Relaxed structures: MoTeS on MoSTe

In the stack, the two sheets are strained by up to about 3% to share a cell.

The stack (14 Mo, 14 S and 14 Te atoms), relaxed in r2SCAN+rVV10:
42
Lattice="8.8728 0 0 -4.4364 7.684 0 0 0 24.331" pbc="T T F"
S 3.803 0.732 7
S 0.633 1.829 7
S 6.337 2.927 7
S 3.169 4.025 7
S 0 5.123 7.002
S -3.169 6.221 7
S 2.535 7.318 7
Mo -0.001 0 8.467
Mo 5.704 1.098 8.469
Mo 2.535 2.196 8.468
Mo -0.634 3.294 8.468
Mo 5.071 4.39 8.468
Mo 1.901 5.488 8.468
Mo -1.267 6.587 8.468
Te 3.802 0.734 10.361
Te 0.63 1.831 10.359
Te 6.339 2.927 10.362
Te 3.17 4.024 10.361
Te 0.001 5.123 10.362
Te -3.167 6.222 10.355
Te 2.534 7.314 10.359
S 7.282 0.54 13.973
S 1.581 1.633 13.974
S 4.745 2.731 13.969
S -0.958 3.827 13.968
S 2.21 4.929 13.971
S 5.378 6.022 13.978
S -0.323 7.121 13.971
Mo 0.31 0.17 15.44
Mo 3.479 1.267 15.441
Mo 6.647 2.366 15.441
Mo 0.944 3.463 15.44
Mo 4.112 4.56 15.441
Mo -1.591 5.658 15.44
Mo 1.578 6.757 15.44
Te 7.282 0.536 17.331
Te 1.577 1.634 17.331
Te 4.746 2.731 17.331
Te -0.957 3.829 17.331
Te 2.211 4.927 17.331
Te 5.38 6.025 17.332
Te -0.324 7.122 17.331
